Relaxed structures from a DFT study of an adlayer of PhEt on Mo(110)

They can include metastable forms and reference structures, such as a clean host or a free molecule. Learned potentials proposed many of the starting structures, and made any amorphous part.

A slab (C24H30Mo64), relaxed in rev-vdW-DF2 with the first 32 atoms held:
118
Lattice="10.9074 0 0 -3.6358 10.2836 0 0 0 27.5" pbc="T T F"
Mo 0 0 6
Mo 2.727 0 6
Mo 5.454 0 6
Mo 8.181 0 6
Mo -0.909 2.571 6
Mo 1.818 2.571 6
Mo 4.545 2.571 6
Mo 7.272 2.571 6
Mo -1.818 5.142 6
Mo 0.909 5.142 6
Mo 3.636 5.142 6
Mo 6.363 5.142 6
Mo -2.727 7.713 6
Mo 0 7.713 6
Mo 2.727 7.713 6
Mo 5.454 7.713 6
Mo 0.909 1.285 8.226
Mo 3.636 1.285 8.226
Mo 6.363 1.285 8.226
Mo 9.089 1.285 8.226
Mo 0 3.856 8.226
Mo 2.727 3.856 8.226
Mo 5.454 3.856 8.226
Mo 8.181 3.856 8.226
Mo -0.909 6.427 8.226
Mo 1.818 6.427 8.226
Mo 4.545 6.427 8.226
Mo 7.272 6.427 8.226
Mo -1.818 8.998 8.226
Mo 0.909 8.998 8.226
Mo 3.636 8.998 8.226
Mo 6.363 8.998 8.226
Mo 5.472 0.001 10.441
Mo 1.813 2.583 10.437
Mo 4.536 2.573 10.429
Mo 0.877 5.142 10.442
Mo 6.358 5.143 10.432
Mo 4.581 10.246 10.442
Mo 2.732 0.011 10.482
Mo -0.901 2.576 10.461
Mo 7.272 2.551 10.47
Mo 3.607 5.141 10.473
Mo 9.052 5.144 10.458
Mo -0.013 7.695 10.479
Mo 2.727 7.72 10.472
Mo 5.473 7.697 10.462
Mo 8.164 7.728 10.509
Mo -3.619 10.276 10.48
Mo 6.368 1.274 12.525
Mo 3.609 1.334 12.551
Mo -0.002 3.862 12.579
Mo 2.693 3.866 12.56
Mo 4.551 6.399 12.615
Mo -0.857 6.498 12.644
Mo 3.673 8.956 12.579
Mo 0.961 9.102 12.642
Mo 0.936 1.309 12.661
Mo 9.065 1.312 12.688
Mo 5.424 3.782 12.668
Mo 8.178 3.876 12.651
Mo 1.787 6.4 12.798
Mo 7.23 6.396 12.751
Mo -1.782 8.94 12.771
Mo 6.389 9.039 12.765
C 2.132 8.197 14.537
C 6.804 3.664 14.72
C 4.756 5.001 14.669
C 5.554 6.216 14.732
C 0.283 6.558 14.651
C -0.716 7.668 14.718
H -0.379 3.938 14.845
C 7.633 4.87 14.767
H 3.188 8.425 14.803
C -0.184 9.029 14.797
C 1.218 9.276 14.838
C -3.169 9.679 14.768
C 8.998 0.05 14.882
C 0.862 0.802 14.893
C 9.355 1.443 14.884
C -0.14 1.809 14.871
C 5.373 3.719 14.875
H 3.705 5.064 14.948
C 6.988 6.16 14.933
C 1.735 6.806 14.911
C 6.349 9.306 14.957
H 7.235 2.724 15.061
H 5.039 7.106 15.104
H 8.632 4.782 15.207
H -0.063 5.681 15.201
H -2.508 8.96 15.246
H 4.347 10.092 15.211
H 1.602 10.209 15.25
H 1.262 3.379 15.286
H -0.789 9.808 15.256
H 1.812 1.052 15.374
H 8.699 2.115 15.435
H 3.619 2.606 15.398
C 0.19 3.165 15.428
H -1.551 7.439 15.392
H 6.123 8.415 15.539
H 5.141 1.717 15.568
H 7.467 6.903 15.573
C 4.67 2.7 15.734
H 2.113 5.225 16.34
C 2.25 6.318 16.256
H 3.334 6.506 16.339
C -0.189 3.329 16.909
H 9.639 3.2 17.073
C 4.722 3.052 17.227
H 0.092 4.326 17.281
H 4.228 4.016 17.421
H 0.464 6.834 17.414
C 1.55 7.008 17.436
H 1.71 8.097 17.406
H 0.339 2.576 17.515
H 5.764 3.133 17.573
H 4.22 2.282 17.832
H 1.937 6.633 18.396

A slab (C24H30Mo64), relaxed in rev-vdW-DF2 with the first 32 atoms held:
118
Lattice="10.9074 0 0 -3.6358 10.2836 0 0 0 27.5" pbc="T T F"
Mo 0 0 6
Mo 2.727 0 6
Mo 5.454 0 6
Mo 8.181 0 6
Mo -0.909 2.571 6
Mo 1.818 2.571 6
Mo 4.545 2.571 6
Mo 7.272 2.571 6
Mo -1.818 5.142 6
Mo 0.909 5.142 6
Mo 3.636 5.142 6
Mo 6.363 5.142 6
Mo -2.727 7.713 6
Mo 0 7.713 6
Mo 2.727 7.713 6
Mo 5.454 7.713 6
Mo 0.909 1.285 8.226
Mo 3.636 1.285 8.226
Mo 6.363 1.285 8.226
Mo 9.089 1.285 8.226
Mo 0 3.856 8.226
Mo 2.727 3.856 8.226
Mo 5.454 3.856 8.226
Mo 8.181 3.856 8.226
Mo -0.909 6.427 8.226
Mo 1.818 6.427 8.226
Mo 4.545 6.427 8.226
Mo 7.272 6.427 8.226
Mo -1.818 8.998 8.226
Mo 0.909 8.998 8.226
Mo 3.636 8.998 8.226
Mo 6.363 8.998 8.226
Mo 4.581 2.533 10.443
Mo 1.836 2.572 10.442
Mo 0.9 5.144 10.429
Mo -1.823 5.154 10.437
Mo 2.722 7.713 10.432
Mo 8.148 7.713 10.441
Mo 2.727 0.008 10.471
Mo 8.164 0.015 10.509
Mo -0.903 2.582 10.482
Mo 7.289 2.563 10.481
Mo 3.636 5.122 10.47
Mo 6.37 5.147 10.461
Mo -0.029 7.712 10.473
Mo 5.415 7.714 10.458
Mo 1.838 10.267 10.462
Mo 7.258 10.265 10.479
Mo 2.733 3.845 12.525
Mo 3.673 1.243 12.58
Mo 0.961 1.389 12.642
Mo -0.027 3.904 12.551
Mo -0.945 6.437 12.559
Mo 4.543 6.446 12.65
Mo 7.27 6.433 12.579
Mo 0.915 8.971 12.614
Mo 6.414 9.068 12.644
Mo 5.429 3.882 12.689
Mo 8.207 3.879 12.661
Mo 1.787 6.352 12.666
Mo 9.125 1.226 12.772
Mo 6.389 1.325 12.766
Mo -1.85 8.972 12.799
Mo 3.593 8.964 12.754
C 2.132 0.481 14.538
C 3.159 6.226 14.722
C 1.116 7.571 14.667
C 1.918 8.784 14.732
C 7.553 9.128 14.652
C 6.556 10.238 14.719
H 3.189 0.708 14.805
C -0.183 1.315 14.796
C 1.219 1.562 14.838
C 7.739 1.965 14.767
H 6.887 6.506 14.85
C 3.992 7.43 14.766
C 5.362 2.619 14.885
C 8.132 3.371 14.893
C 5.718 4.011 14.886
C 7.131 4.378 14.871
C 1.728 6.287 14.873
H 0.065 7.638 14.944
C 3.352 8.722 14.934
C -1.902 9.374 14.912
C 6.349 1.591 14.958
H 3.586 5.285 15.063
H 1.405 9.674 15.104
H 8.4 1.246 15.244
H 4.347 2.376 15.214
H 4.99 7.338 15.208
H 7.206 8.25 15.201
H 10.119 2.095 15.253
H 1.605 2.493 15.251
H 8.532 5.95 15.281
H 9.082 3.622 15.375
H 5.061 4.685 15.435
H -0.038 5.181 15.372
C 7.461 5.734 15.428
H 5.719 10.01 15.392
H 6.124 0.7 15.539
H 1.477 4.28 15.548
H 3.832 9.462 15.577
C 1.012 5.265 15.718
H -1.524 7.793 16.34
C -1.388 8.886 16.258
H -0.305 9.075 16.342
C 7.092 5.895 16.912
H 6.014 5.759 17.084
C 1.051 5.605 17.214
H 7.369 6.892 17.284
H 1.705 0.379 17.41
H 0.565 6.572 17.41
H -3.177 9.399 17.413
C -2.09 9.574 17.438
H 7.628 5.144 17.514
H 2.09 5.672 17.573
H 0.534 4.835 17.807
H -1.704 9.198 18.397

A slab (C24H30Mo64), relaxed in rev-vdW-DF2 with the first 32 atoms held:
118
Lattice="10.9074 0 0 -3.6358 10.2836 0 0 0 27.5" pbc="T T F"
Mo 0 0 6
Mo 2.727 0 6
Mo 5.454 0 6
Mo 8.181 0 6
Mo -0.909 2.571 6
Mo 1.818 2.571 6
Mo 4.545 2.571 6
Mo 7.272 2.571 6
Mo -1.818 5.142 6
Mo 0.909 5.142 6
Mo 3.636 5.142 6
Mo 6.363 5.142 6
Mo -2.727 7.713 6
Mo 0 7.713 6
Mo 2.727 7.713 6
Mo 5.454 7.713 6
Mo 0.909 1.285 8.226
Mo 3.636 1.285 8.226
Mo 6.363 1.285 8.226
Mo 9.089 1.285 8.226
Mo 0 3.856 8.226
Mo 2.727 3.856 8.226
Mo 5.454 3.856 8.226
Mo 8.181 3.856 8.226
Mo -0.909 6.427 8.226
Mo 1.818 6.427 8.226
Mo 4.545 6.427 8.226
Mo 7.272 6.427 8.226
Mo -1.818 8.998 8.226
Mo 0.909 8.998 8.226
Mo 3.636 8.998 8.226
Mo 6.363 8.998 8.226
Mo 1.803 2.581 10.431
Mo 4.544 2.558 10.43
Mo 0.881 5.14 10.438
Mo 9.075 5.154 10.427
Mo 1.841 10.274 10.441
Mo 2.734 0.01 10.484
Mo 7.277 2.555 10.488
Mo 9.988 2.587 10.482
Mo 3.614 5.149 10.482
Mo 6.374 5.164 10.455
Mo -2.727 7.748 10.476
Mo 0 7.698 10.473
Mo 2.736 7.713 10.489
Mo 5.456 7.716 10.452
Mo -3.622 10.281 10.478
Mo 4.57 10.253 10.458
Mo 3.595 1.317 12.529
Mo 2.651 3.846 12.547
Mo 6.403 1.278 12.574
Mo 5.37 3.745 12.627
Mo -0.025 3.86 12.599
Mo 7.222 6.362 12.616
Mo -0.844 6.484 12.622
Mo 3.681 8.94 12.601
Mo 0.908 1.29 12.668
Mo 9.083 1.289 12.731
Mo 4.603 6.358 12.685
Mo 6.378 9.007 12.743
Mo 0.972 9.098 12.652
Mo 8.176 3.909 12.761
Mo 1.801 6.383 12.799
Mo -1.783 8.914 12.754
C 6.471 3.024 14.648
C 6.018 5.88 14.636
C 0.274 6.518 14.647
C 2.127 8.155 14.562
C 4.917 4.921 14.651
C 7.403 5.339 14.688
C -0.718 7.637 14.708
C -3.145 9.629 14.741
C 5.123 3.508 14.823
H 3.184 8.357 14.832
C -0.181 8.998 14.797
C 0.814 0.769 14.882
C 9.272 1.268 14.914
C -0.248 1.72 14.9
H 6.617 1.961 14.93
C 7.627 3.907 14.866
C 1.722 6.763 14.914
C 1.221 9.242 14.856
C 6.402 9.175 14.94
C 5.36 10.138 14.863
H -0.634 3.825 15.024
H 3.934 5.285 14.957
H 4.11 1.637 15.139
H -0.084 5.629 15.174
H 8.113 5.969 15.236
H -2.451 8.94 15.213
H 4.361 9.841 15.192
H 3.079 3.066 15.276
H 1.071 3.375 15.251
H 5.849 6.75 15.272
H -0.79 9.778 15.251
H 1.605 10.172 15.278
H 1.747 1.054 15.378
H -1.56 7.414 15.378
H 8.549 1.87 15.456
C 4.083 2.676 15.528
C 0.039 3.076 15.497
H 6.233 8.258 15.499
H 8.363 3.625 15.621
C 2.254 6.243 16.24
H 2.151 5.143 16.287
H 3.332 6.466 16.325
C -0.154 3.116 17.021
C 4.274 2.662 17.05
H 5.257 2.246 17.319
H 9.729 2.833 17.307
H 0.044 4.123 17.418
H 0.459 6.662 17.421
C 1.539 6.875 17.443
H 1.661 7.969 17.441
H 3.499 2.053 17.541
H 0.538 2.413 17.511
H 4.218 3.683 17.457
H 1.945 6.488 18.39

A slab (C32H40Mo64), relaxed in rev-vdW-DF2 with the first 32 atoms held:
136
Lattice="10.9074 0 0 -3.6358 10.2836 0 0 0 27.5" pbc="T T F"
Mo 0 0 6
Mo 2.727 0 6
Mo 5.454 0 6
Mo 8.181 0 6
Mo -0.909 2.571 6
Mo 1.818 2.571 6
Mo 4.545 2.571 6
Mo 7.272 2.571 6
Mo -1.818 5.142 6
Mo 0.909 5.142 6
Mo 3.636 5.142 6
Mo 6.363 5.142 6
Mo -2.727 7.713 6
Mo 0 7.713 6
Mo 2.727 7.713 6
Mo 5.454 7.713 6
Mo 0.909 1.285 8.226
Mo 3.636 1.285 8.226
Mo 6.363 1.285 8.226
Mo 9.089 1.285 8.226
Mo 0 3.856 8.226
Mo 2.727 3.856 8.226
Mo 5.454 3.856 8.226
Mo 8.181 3.856 8.226
Mo -0.909 6.427 8.226
Mo 1.818 6.427 8.226
Mo 4.545 6.427 8.226
Mo 7.272 6.427 8.226
Mo -1.818 8.998 8.226
Mo 0.909 8.998 8.226
Mo 3.636 8.998 8.226
Mo 6.363 8.998 8.226
Mo 4.523 2.555 10.44
Mo 3.652 5.136 10.444
Mo 0.91 5.16 10.446
Mo 6.372 5.163 10.45
Mo -0.033 7.719 10.437
Mo 2.722 7.706 10.446
Mo 5.436 7.72 10.429
Mo 0.006 0.013 10.463
Mo 2.706 0.003 10.461
Mo 5.46 0.014 10.463
Mo 8.179 0.012 10.454
Mo 1.811 2.594 10.464
Mo 7.268 2.586 10.477
Mo 9.994 2.574 10.486
Mo -1.809 5.13 10.466
Mo 8.172 7.713 10.479
Mo 1.827 6.415 12.515
Mo 9.045 1.33 12.62
Mo 3.598 1.358 12.598
Mo 5.375 3.906 12.592
Mo 7.284 6.436 12.566
Mo 0.869 8.999 12.628
Mo 6.355 9.011 12.642
Mo 0.902 1.266 12.705
Mo 6.316 1.272 12.673
Mo 8.054 3.833 12.741
Mo 0.002 3.878 12.723
Mo 2.616 3.896 12.695
Mo -0.955 6.455 12.734
Mo 3.585 9.029 12.685
Mo 4.522 6.475 12.769
Mo -1.856 9.048 12.778
C 5.068 2.254 14.414
C 0.636 7.27 14.371
C -0.251 2.249 14.499
C 6.109 7.37 14.475
C 6.55 4.201 14.639
H 1.52 6.631 14.574
C -0.304 9.485 14.624
H 4.024 1.932 14.66
H 9.615 1.935 14.693
C 5.178 3.706 14.665
H 7.019 6.789 14.733
C 3.72 7.697 14.729
C 0.892 8.68 14.714
C 5.227 9.654 14.687
C -0.089 3.674 14.796
C 1.351 4.075 14.823
C 6.345 8.78 14.765
C 3.897 9.124 14.806
C 4.829 6.772 14.929
H 3.402 0.225 14.992
C 0.763 1.319 15.02
C 7.648 3.31 15.021
H 6.68 5.201 15.019
C -0.555 6.638 14.963
C -1.569 8.838 15.024
H 9 0.372 15.08
C 6.057 1.466 15.159
H 1.486 5.095 15.185
H 2.823 7.357 15.237
H 4.426 4.177 15.281
H 0.302 0.403 15.374
C -1.571 7.474 15.418
H 7.189 9.051 15.373
H 3.18 9.697 15.369
H -0.424 5.701 15.489
H 1.644 8.922 15.464
C 7.255 2.035 15.564
H 8.462 3.808 15.554
H -0.756 4.088 15.558
H -2.203 9.491 15.607
H 5.664 0.595 15.688
C 2.142 3.183 15.677
C 1.799 1.876 15.873
H 2.9 3.637 16.323
C 4.734 6.17 16.337
H 3.782 5.615 16.427
H 5.541 5.455 16.547
H 8.27 5.92 16.468
C -2.393 6.989 16.589
H 9.056 1.694 16.73
H 7.568 7.535 16.682
C 7.964 1.548 16.808
H 2.747 0.176 16.894
H 7.784 0.475 16.976
C 2.305 1.161 17.109
C 4.746 7.248 17.436
H 3.853 7.888 17.386
H 5.625 7.905 17.353
H 3.111 1.771 17.552
H 0.38 0.33 17.748
H 7.644 3.415 17.91
H -0.652 6.599 17.862
C -1.59 7.175 17.89
C 7.456 2.337 18.029
H -1.333 8.234 18.043
C 1.185 0.97 18.145
H 6.373 2.195 18.161
H 0.737 1.938 18.418
H 4.769 6.776 18.431
H -2.178 6.837 18.756
H 7.965 1.999 18.945
H 1.569 0.494 19.06

A slab (C32H40Mo64), relaxed in rev-vdW-DF2 with the first 32 atoms held:
136
Lattice="10.9074 0 0 -3.6358 10.2836 0 0 0 27.5" pbc="T T F"
Mo 0 0 6
Mo 2.727 0 6
Mo 5.454 0 6
Mo 8.181 0 6
Mo -0.909 2.571 6
Mo 1.818 2.571 6
Mo 4.545 2.571 6
Mo 7.272 2.571 6
Mo -1.818 5.142 6
Mo 0.909 5.142 6
Mo 3.636 5.142 6
Mo 6.363 5.142 6
Mo -2.727 7.713 6
Mo 0 7.713 6
Mo 2.727 7.713 6
Mo 5.454 7.713 6
Mo 0.909 1.285 8.226
Mo 3.636 1.285 8.226
Mo 6.363 1.285 8.226
Mo 9.089 1.285 8.226
Mo 0 3.856 8.226
Mo 2.727 3.856 8.226
Mo 5.454 3.856 8.226
Mo 8.181 3.856 8.226
Mo -0.909 6.427 8.226
Mo 1.818 6.427 8.226
Mo 4.545 6.427 8.226
Mo 7.272 6.427 8.226
Mo -1.818 8.998 8.226
Mo 0.909 8.998 8.226
Mo 3.636 8.998 8.226
Mo 6.363 8.998 8.226
Mo -0.028 7.719 10.436
Mo 5.434 7.715 10.436
Mo 0.01 0.016 10.465
Mo 2.714 0.004 10.462
Mo 5.46 0.017 10.465
Mo 8.179 0.007 10.452
Mo 1.809 2.593 10.476
Mo 4.521 2.558 10.456
Mo 7.263 2.587 10.47
Mo 9.986 2.567 10.466
Mo 3.649 5.134 10.452
Mo 9.088 5.135 10.451
Mo 0.912 5.162 10.452
Mo 6.364 5.163 10.455
Mo 2.72 7.702 10.452
Mo 8.173 7.717 10.48
Mo 1.831 6.411 12.529
Mo 9.043 1.337 12.604
Mo 3.605 1.35 12.623
Mo 5.391 3.904 12.627
Mo 7.285 6.445 12.571
Mo 0.874 9.009 12.621
Mo 6.352 9.013 12.647
Mo 0.893 1.264 12.677
Mo 6.332 1.29 12.665
Mo 8.073 3.848 12.724
Mo -0.062 3.917 12.676
Mo 2.607 3.85 12.731
Mo -0.959 6.465 12.732
Mo 3.588 9.028 12.687
Mo 4.519 6.466 12.783
Mo -1.861 9.057 12.759
C -0.249 2.276 14.44
C 0.627 7.305 14.368
C 5.199 2.299 14.452
C 6.134 7.414 14.49
C 6.687 4.239 14.639
H 1.508 6.669 14.583
C -0.288 9.527 14.595
H 4.177 1.956 14.686
H 9.628 1.957 14.665
C 5.323 3.75 14.7
C 1.267 4.181 14.703
H 7.05 6.846 14.748
C 3.734 7.697 14.732
C 0.898 8.71 14.708
C 5.213 9.678 14.68
C -0.107 3.71 14.76
C 6.346 8.828 14.772
C 3.892 9.128 14.807
C 4.862 6.795 14.938
H 3.441 0.266 14.961
H 8.962 0.408 15.05
C 7.77 3.336 15.027
H 6.823 5.236 15.032
C -0.577 6.689 14.96
C -1.562 8.907 15.012
C 0.734 1.415 15.122
C 2.331 3.242 15.056
C 6.183 1.504 15.195
H 1.429 5.147 15.177
H 2.843 7.347 15.248
H 7.208 9.144 15.329
H 4.632 4.238 15.366
C -1.575 7.549 15.421
H 3.176 9.689 15.383
H -0.755 4.119 15.534
H -0.46 5.758 15.504
H 1.643 8.947 15.467
C 1.929 1.969 15.566
C 7.376 2.076 15.597
H 3.156 3.699 15.599
H 8.579 3.841 15.553
H -2.187 9.578 15.586
H 0.311 0.566 15.657
H 5.78 0.648 15.738
C 4.793 6.207 16.353
H 3.866 5.609 16.459
H 8.277 6.017 16.517
H 5.635 5.532 16.565
C -2.386 7.09 16.611
H 3.718 1.63 16.741
H 7.575 7.636 16.701
C 2.628 1.464 16.808
C 8.084 1.597 16.844
H 9.179 1.713 16.753
H 2.469 0.386 16.956
H 7.88 0.53 17.027
H 5.607 7.996 17.337
C 4.765 7.296 17.442
H 3.839 7.889 17.396
H 2.262 3.302 17.943
H 7.823 3.486 17.922
H -0.625 6.738 17.867
C -1.568 7.305 17.897
C 2.094 2.219 18.04
H -1.317 8.369 18.028
C 7.61 2.415 18.06
H 1.012 2.055 18.157
H 6.524 2.303 18.204
H 4.826 6.837 18.441
H -2.141 6.978 18.777
H 2.597 1.872 18.955
H 8.118 2.079 18.976

A slab (C32H40Mo64), relaxed in rev-vdW-DF2 with the first 32 atoms held:
136
Lattice="10.9074 0 0 -3.6358 10.2836 0 0 0 27.5" pbc="T T F"
Mo 0 0 6
Mo 2.727 0 6
Mo 5.454 0 6
Mo 8.181 0 6
Mo -0.909 2.571 6
Mo 1.818 2.571 6
Mo 4.545 2.571 6
Mo 7.272 2.571 6
Mo -1.818 5.142 6
Mo 0.909 5.142 6
Mo 3.636 5.142 6
Mo 6.363 5.142 6
Mo -2.727 7.713 6
Mo 0 7.713 6
Mo 2.727 7.713 6
Mo 5.454 7.713 6
Mo 0.909 1.285 8.226
Mo 3.636 1.285 8.226
Mo 6.363 1.285 8.226
Mo 9.089 1.285 8.226
Mo 0 3.856 8.226
Mo 2.727 3.856 8.226
Mo 5.454 3.856 8.226
Mo 8.181 3.856 8.226
Mo -0.909 6.427 8.226
Mo 1.818 6.427 8.226
Mo 4.545 6.427 8.226
Mo 7.272 6.427 8.226
Mo -1.818 8.998 8.226
Mo 0.909 8.998 8.226
Mo 3.636 8.998 8.226
Mo 6.363 8.998 8.226
Mo 5.476 0.005 10.449
Mo 4.517 2.57 10.435
Mo 6.343 5.15 10.429
Mo -2.707 7.739 10.433
Mo 2.715 0.001 10.467
Mo 10.9 0.006 10.488
Mo -0.889 2.571 10.454
Mo 1.818 2.579 10.456
Mo 7.271 2.573 10.481
Mo 0.901 5.141 10.48
Mo 9.088 5.131 10.457
Mo 3.63 5.158 10.506
Mo 0.027 7.726 10.484
Mo 2.742 7.717 10.465
Mo 5.445 7.722 10.458
Mo 4.562 10.279 10.462
Mo 7.228 6.453 12.489
Mo 3.684 1.247 12.557
Mo 6.316 1.249 12.587
Mo 8.156 3.802 12.61
Mo 0.013 3.854 12.631
Mo 2.702 3.856 12.632
Mo -1.013 6.346 12.648
Mo 3.656 9.034 12.648
Mo 6.383 9.036 12.603
Mo 0.964 1.32 12.682
Mo 9.059 1.335 12.693
Mo 5.439 3.823 12.669
Mo 1.851 6.446 12.741
Mo 0.858 8.919 12.685
Mo -1.781 8.965 12.673
Mo 4.569 6.43 12.771
C 6.672 4.409 14.427
C 6.29 5.84 14.421
H 3.619 1.377 14.501
C 2.5 1.76 14.472
C 0.135 5.502 14.54
H 7.172 6.563 14.467
C 5.234 10 14.499
H 7.769 4.171 14.636
H 10.057 1.565 14.729
H 3.134 3.868 14.74
C 1.189 7.732 14.693
H 6.158 9.32 14.656
H 0.19 4.42 14.797
C 1.354 6.281 14.81
C -0.16 8.369 14.807
H 3.761 8.383 14.816
C 9.074 1.106 14.944
H -1.85 10.031 14.87
C 1.575 0.8 15.044
C 2.361 3.109 15.005
C -1.12 6.095 14.95
C 3.978 9.449 15.023
C 5.716 3.542 15.101
C -1.273 7.482 15.121
H 5.991 2.493 15.224
C 5.209 6.329 15.236
H 1.954 8.295 15.211
H -1.893 5.436 15.349
H -0.136 9.302 15.381
H 2.115 5.894 15.486
H 5.229 7.396 15.466
H -2.985 8.734 15.7
C 8.361 1.671 16.014
C 4.856 4.105 16.098
C -2.369 7.907 16.083
C 3.286 10.06 16.067
C 0.838 1.093 16.217
C 1.644 3.346 16.172
C 4.617 5.462 16.203
H 7.847 7.062 16.223
H 8.676 2.66 16.36
H 2.413 9.556 16.495
C 7.313 1.004 16.638
H 1.679 4.336 16.631
H 0.265 0.289 16.682
C 0.895 2.34 16.821
H 4.4 3.428 16.825
H 3.161 6.807 17.063
C 3.912 6.065 17.392
H -1.157 9.174 17.409
C -1.785 8.272 17.457
H 5.497 1.611 17.595
H 7.006 3.66 17.662
C 6.571 1.527 17.848
H -1.169 7.445 17.845
H 5.411 7.592 17.846
H -0.632 3.35 17.939
H 3.367 5.276 17.936
C 0.213 2.66 18.131
H -2.596 8.463 18.177
H 9.849 0.896 18.375
C 7.065 2.856 18.411
C 4.889 6.764 18.352
H 6.618 0.758 18.641
H 5.649 6.057 18.717
H 8.106 2.783 18.758
H 0.918 3.241 18.752
C -0.284 1.455 18.925
H 0.541 0.76 19.146
H 4.358 7.183 19.221
H 6.448 3.161 19.269
H 10.185 1.774 19.881

A slab (C32H40Mo64), relaxed in rev-vdW-DF2 with the first 32 atoms held:
136
Lattice="10.9074 0 0 -3.6358 10.2836 0 0 0 27.5" pbc="T T F"
Mo 0 0 6
Mo 2.727 0 6
Mo 5.454 0 6
Mo 8.181 0 6
Mo -0.909 2.571 6
Mo 1.818 2.571 6
Mo 4.545 2.571 6
Mo 7.272 2.571 6
Mo -1.818 5.142 6
Mo 0.909 5.142 6
Mo 3.636 5.142 6
Mo 6.363 5.142 6
Mo -2.727 7.713 6
Mo 0 7.713 6
Mo 2.727 7.713 6
Mo 5.454 7.713 6
Mo 0.909 1.285 8.226
Mo 3.636 1.285 8.226
Mo 6.363 1.285 8.226
Mo 9.089 1.285 8.226
Mo 0 3.856 8.226
Mo 2.727 3.856 8.226
Mo 5.454 3.856 8.226
Mo 8.181 3.856 8.226
Mo -0.909 6.427 8.226
Mo 1.818 6.427 8.226
Mo 4.545 6.427 8.226
Mo 7.272 6.427 8.226
Mo -1.818 8.998 8.226
Mo 0.909 8.998 8.226
Mo 3.636 8.998 8.226
Mo 6.363 8.998 8.226
Mo 5.465 0.003 10.449
Mo 1.812 2.577 10.445
Mo 4.536 2.581 10.429
Mo 6.363 5.131 10.443
Mo 9.076 5.115 10.437
Mo -2.701 7.729 10.44
Mo -0.001 0 10.511
Mo 2.701 0.019 10.475
Mo -0.883 2.564 10.485
Mo 7.279 2.553 10.475
Mo 0.907 5.164 10.478
Mo 3.644 5.16 10.464
Mo -0.01 7.727 10.453
Mo 2.717 7.696 10.46
Mo 5.443 7.71 10.467
Mo 4.554 10.271 10.454
Mo 7.271 6.453 12.518
Mo 3.654 1.286 12.616
Mo 6.332 1.277 12.564
Mo -0.026 3.794 12.643
Mo 2.79 3.921 12.617
Mo 5.548 3.884 12.642
Mo 1.807 6.421 12.636
Mo 4.581 6.429 12.645
Mo 0.848 9.013 12.577
Mo 3.591 8.973 12.644
Mo 6.351 8.997 12.612
Mo 9.011 1.259 12.721
Mo 8.191 3.799 12.654
Mo -0.903 6.345 12.665
Mo -1.86 8.955 12.733
Mo 0.959 1.296 12.886
C 6.267 5.78 14.431
H 7.182 6.523 14.429
C 5.064 9.758 14.441
C 0.156 7.022 14.534
C -0.337 8.419 14.5
H 7.884 4.265 14.557
C 6.722 4.365 14.585
H 3.51 8.146 14.632
H 5.977 9.061 14.62
C 2.637 1.457 14.691
C 3.515 2.614 14.655
C 0.661 2.968 14.671
C 1.576 4.117 14.715
H 0.456 9.199 14.706
H 9.962 1.191 14.841
C 2.966 3.913 14.829
H 1.241 6.914 14.808
C 3.77 9.202 14.904
C 8.943 0.81 15.012
H 4.548 2.475 14.967
C 1.217 1.649 15.068
H -0.328 3.138 15.133
H 1.233 5.057 15.131
C -0.795 6.048 15.069
C -1.639 8.709 15.085
H 3.099 0.589 15.173
H 3.586 4.731 15.171
H -0.476 5.031 15.25
H -1.917 9.743 15.229
C 5.335 6.312 15.41
H 5.1 7.373 15.365
C 6.261 3.69 15.78
H 6.614 2.673 15.94
C -1.883 6.457 15.886
C -2.298 7.767 15.932
C 3.115 9.699 16.03
C 8.29 1.232 16.178
H 2.23 9.163 16.394
C 0.931 1.292 16.532
C 4.908 5.593 16.512
H 8.522 5.7 16.499
H 7.044 9.097 16.584
C 7.216 0.531 16.74
H -0.144 1.155 16.716
H 8.663 2.138 16.667
C 5.417 4.272 16.693
H 1.414 0.342 16.785
H 3.082 6.641 16.918
C 7.582 8.202 16.939
H 6.834 7.405 17.049
H 2.551 2.505 17.378
H 0.974 3.327 17.365
C 1.468 2.353 17.507
C 3.9 6.161 17.485
H 5.077 3.694 17.558
H 5.554 1.421 17.774
C 6.526 0.948 18.02
H 3.441 5.326 18.041
H 4.831 8.082 17.962
C -2.71 8.473 18.322
H -1.897 9.213 18.271
H 7.513 2.857 18.444
H 1.29 2.032 18.545
C 4.471 7.181 18.48
H 6.265 0.034 18.581
H -2.286 7.547 18.738
C 7.328 1.884 18.923
H 5.311 6.754 19.05
H 7.436 8.849 19.024
H 8.302 1.442 19.183
H 3.696 7.493 19.198
H 6.783 2.078 19.857
